Relaxed crystal structures

YFe2AlC (Cmcm), no spin, relaxed in r2SCAN:
{"group": "Cmcm", "cell": {"a": 3.982, "b": 10.471, "c": 6.611}, "sites": [["Y", "4c", 0, 0.5545, 0.25], ["Fe", "8f", 0, 0.8398, 0.0789], ["Al", "4c", 0, 0.2685, 0.25], ["C", "4a", 0, 0, 0]]}

YFe2GeC (Cmcm), no spin, relaxed in r2SCAN:
{"group": "Cmcm", "cell": {"a": 3.8, "b": 10.455, "c": 6.785}, "sites": [["Y", "4c", 0, 0.5503, 0.25], ["Fe", "8f", 0, 0.8379, 0.0636], ["Ge", "4c", 0, 0.269, 0.25], ["C", "4a", 0, 0, 0]]}

YFe2CAs (Cmcm), relaxed in r2SCAN:
{"group": "Cmcm", "cell": {"a": 3.645, "b": 10.952, "c": 7.159}, "sites": [["Y", "4c", 0, 0.5376, 0.25], ["Fe", "8f", 0, 0.8371, 0.0525], ["As", "4c", 0, 0.2636, 0.25], ["C", "4a", 0, 0, 0]]}
